Relaxed structures: Fm-3m PbSe(100) on Fm-3m LaP(100)

5 cells of PbSe(100) on 5 of LaP(100), with [03-1] along [01-3]; the film is strained by −1.6% and −1.6% in the plane and +0.6% along its normal. The learned potential PET-MAD placed the film on the substrate, for up to three pairs of terminations. DFT then relaxed up to 6 Å on each side of the interface, with the rest of the substrate held and the rest of the film rigid, and the same atoms of each slab alone.

The interface (40 La, 40 P, 40 Pb and 40 Se atoms), relaxed in r2SCAN+rVV10:
160
Lattice="4.2778 8.5556 0 -8.5556 4.2778 0 0 0 60.48" pbc="T T F"
P -0.001 0.009 7.386
La -2.137 2.151 7.437
P -4.279 4.287 7.386
P -0.001 4.287 7.386
La -6.415 6.429 7.437
La -2.137 6.429 7.437
La 2.141 6.429 7.437
P -4.279 8.565 7.386
P -0.001 8.565 7.386
La -2.137 10.707 7.437
P -2.145 2.144 10.349
P -6.423 6.421 10.349
P -2.145 6.422 10.349
P 2.133 6.421 10.349
P -2.145 10.699 10.349
La 0.003 0.008 10.381
La -4.275 4.286 10.381
La 0.003 4.286 10.381
La -4.275 8.564 10.381
La 0.003 8.564 10.381
P 0 0 13.361
La -2.139 2.139 13.361
P -4.278 4.278 13.361
P 0 4.278 13.361
La -6.417 6.417 13.361
La -2.139 6.417 13.361
La 2.139 6.417 13.361
P -4.278 8.556 13.361
P 0 8.556 13.361
La -2.139 10.694 13.361
La 0 0 16.386
P -2.139 2.139 16.386
La -4.278 4.278 16.386
La 0 4.278 16.386
P -6.417 6.417 16.386
P -2.139 6.417 16.386
P 2.139 6.417 16.386
La -4.278 8.556 16.386
La 0 8.556 16.386
P -2.139 10.694 16.386
P 0 0 19.411
La -2.139 2.139 19.411
P -4.278 4.278 19.411
P 0 4.278 19.411
La -6.417 6.417 19.411
La -2.139 6.417 19.411
La 2.139 6.417 19.411
P -4.278 8.556 19.411
P 0 8.556 19.411
La -2.139 10.694 19.411
La 0 0 22.436
P -2.139 2.139 22.436
La -4.278 4.278 22.436
La 0 4.278 22.436
P -6.417 6.417 22.436
P -2.139 6.417 22.436
P 2.139 6.417 22.436
La -4.278 8.556 22.436
La 0 8.556 22.436
P -2.139 10.694 22.436
La -6.415 6.414 25.448
P 0.001 8.553 25.416
La -2.146 2.131 25.455
P -8.54 4.283 25.484
P -4.285 4.29 25.483
P 0.009 4.26 25.483
La -2.131 6.42 25.455
La 2.134 6.422 25.455
P -4.292 8.546 25.483
La -2.132 10.684 25.455
P -2.226 2.161 28.394
La -0.015 4.247 28.447
La -4.26 4.3 28.448
P -2.049 6.387 28.392
P 2.167 6.5 28.393
La -4.303 8.569 28.448
La 0.001 8.55 28.434
P -2.163 10.602 28.392
La -4.25 12.814 28.448
P -6.414 6.412 28.457
Pb -6.404 6.405 31.397
Se -0.756 2.608 31.569
Pb -3.631 2.864 31.574
Se -6.885 3.495 31.57
Pb -0.616 5.669 31.58
Se -3.493 5.92 31.571
Pb 2.89 7.912 31.58
Se 0.013 8.543 31.611
Pb -2.862 9.174 31.575
Se -5.919 9.314 31.57
Se -3.811 2.965 34.52
Se -0.436 5.563 34.517
Se 2.993 8.09 34.519
Se -2.964 8.993 34.518
Pb -0.787 2.551 34.551
Pb -6.827 3.461 34.55
Pb -3.462 5.976 34.551
Pb -5.975 9.343 34.552
Se -6.402 6.402 34.687
Pb 0.014 8.543 34.691
Se -0.84 2.551 37.709
Pb -3.834 2.979 37.709
Pb -0.412 5.545 37.709
Se -3.406 5.973 37.709
Pb -6.401 6.401 37.709
Pb 3.01 8.112 37.709
Se 0.016 8.54 37.709
Pb -2.979 8.968 37.709
Se -5.973 9.396 37.709
Se -2.551 11.962 37.709
Pb -0.84 2.551 40.801
Se -3.834 2.979 40.801
Se -0.412 5.545 40.801
Pb -3.406 5.973 40.801
Se -6.401 6.401 40.801
Se 3.01 8.112 40.801
Pb 0.016 8.54 40.801
Se -2.979 8.968 40.801
Pb -5.973 9.396 40.801
Pb -2.551 11.962 40.801
Se -0.84 2.551 43.892
Pb -3.834 2.979 43.892
Pb -0.412 5.545 43.892
Se -3.406 5.973 43.892
Pb -6.401 6.401 43.892
Pb 3.01 8.112 43.892
Se 0.016 8.54 43.892
Pb -2.979 8.968 43.892
Se -5.973 9.396 43.892
Se -2.551 11.962 43.892
Pb -0.84 2.551 46.984
Se -3.834 2.979 46.984
Se -0.412 5.545 46.984
Pb -3.406 5.973 46.984
Se -6.401 6.401 46.984
Se 3.01 8.112 46.984
Pb 0.016 8.54 46.984
Se -2.979 8.968 46.984
Pb -5.973 9.396 46.984
Pb -2.551 11.962 46.984
Se -0.835 2.544 50.182
Pb -3.83 2.973 50.196
Pb -0.408 5.54 50.196
Se -3.401 5.966 50.182
Pb -6.397 6.395 50.196
Pb 3.014 8.106 50.196
Se 0.021 8.533 50.182
Pb -2.975 8.962 50.196
Se -5.968 9.389 50.182
Se -2.546 11.955 50.182
Pb -0.839 2.546 53.077
Se -3.828 2.974 53.109
Se -0.406 5.541 53.109
Pb -3.406 5.968 53.077
Se -6.395 6.396 53.109
Se 3.016 8.107 53.109
Pb 0.016 8.535 53.077
Se -2.973 8.963 53.109
Pb -5.973 9.391 53.077
Pb -2.55 11.957 53.077

The strained slab of Fm-3m PbSe(100) alone (40 Pb and 40 Se atoms), relaxed in r2SCAN+rVV10:
80
Lattice="4.2778 8.5556 0 -8.5556 4.2778 0 0 0 34.56" pbc="T T F"
Se -0.838 2.547 6.512
Se -3.405 5.969 6.511
Se 0.015 8.537 6.511
Se -5.974 9.391 6.511
Se -2.55 11.958 6.512
Pb -3.833 2.976 6.571
Pb -0.411 5.543 6.57
Pb -6.398 6.397 6.572
Pb 3.01 8.108 6.57
Pb -2.979 8.963 6.569
Pb -0.839 2.548 9.46
Se -3.833 2.975 9.486
Se -0.413 5.543 9.485
Pb -3.408 5.969 9.459
Se -6.401 6.397 9.486
Se 3.012 8.108 9.485
Pb 0.016 8.537 9.459
Se -2.978 8.964 9.485
Pb -5.974 9.391 9.458
Pb -2.549 11.959 9.46
Se -0.843 2.551 12.641
Pb -3.837 2.979 12.641
Pb -0.415 5.546 12.641
Se -3.41 5.973 12.641
Pb -6.404 6.401 12.641
Pb 3.007 8.112 12.641
Se 0.013 8.54 12.641
Pb -2.982 8.968 12.641
Se -5.976 9.396 12.641
Se -2.554 11.962 12.641
Pb -0.843 2.551 15.732
Se -3.837 2.979 15.732
Se -0.415 5.546 15.732
Pb -3.41 5.973 15.732
Se -6.404 6.401 15.732
Se 3.007 8.112 15.732
Pb 0.013 8.54 15.732
Se -2.982 8.968 15.732
Pb -5.976 9.396 15.732
Pb -2.554 11.962 15.732
Se -0.843 2.551 18.824
Pb -3.837 2.979 18.824
Pb -0.415 5.546 18.824
Se -3.41 5.973 18.824
Pb -6.404 6.401 18.824
Pb 3.007 8.112 18.824
Se 0.013 8.54 18.824
Pb -2.982 8.968 18.824
Se -5.976 9.396 18.824
Se -2.554 11.962 18.824
Pb -0.843 2.551 21.916
Se -3.837 2.979 21.916
Se -0.415 5.546 21.916
Pb -3.41 5.973 21.916
Se -6.404 6.401 21.916
Se 3.007 8.112 21.916
Pb 0.013 8.54 21.916
Se -2.982 8.968 21.916
Pb -5.976 9.396 21.916
Pb -2.554 11.962 21.916
Se -0.838 2.544 25.114
Pb -3.833 2.973 25.128
Pb -0.411 5.54 25.128
Se -3.404 5.967 25.114
Pb -6.4 6.395 25.128
Pb 3.011 8.107 25.128
Se 0.018 8.533 25.114
Pb -2.978 8.962 25.128
Se -5.971 9.389 25.114
Se -2.549 11.956 25.114
Pb -0.842 2.546 28.008
Se -3.832 2.974 28.041
Se -0.409 5.541 28.041
Pb -3.409 5.969 28.008
Se -6.398 6.397 28.041
Se 3.013 8.108 28.041
Pb 0.013 8.535 28.008
Se -2.976 8.963 28.041
Pb -5.976 9.391 28.008
Pb -2.553 11.957 28.008
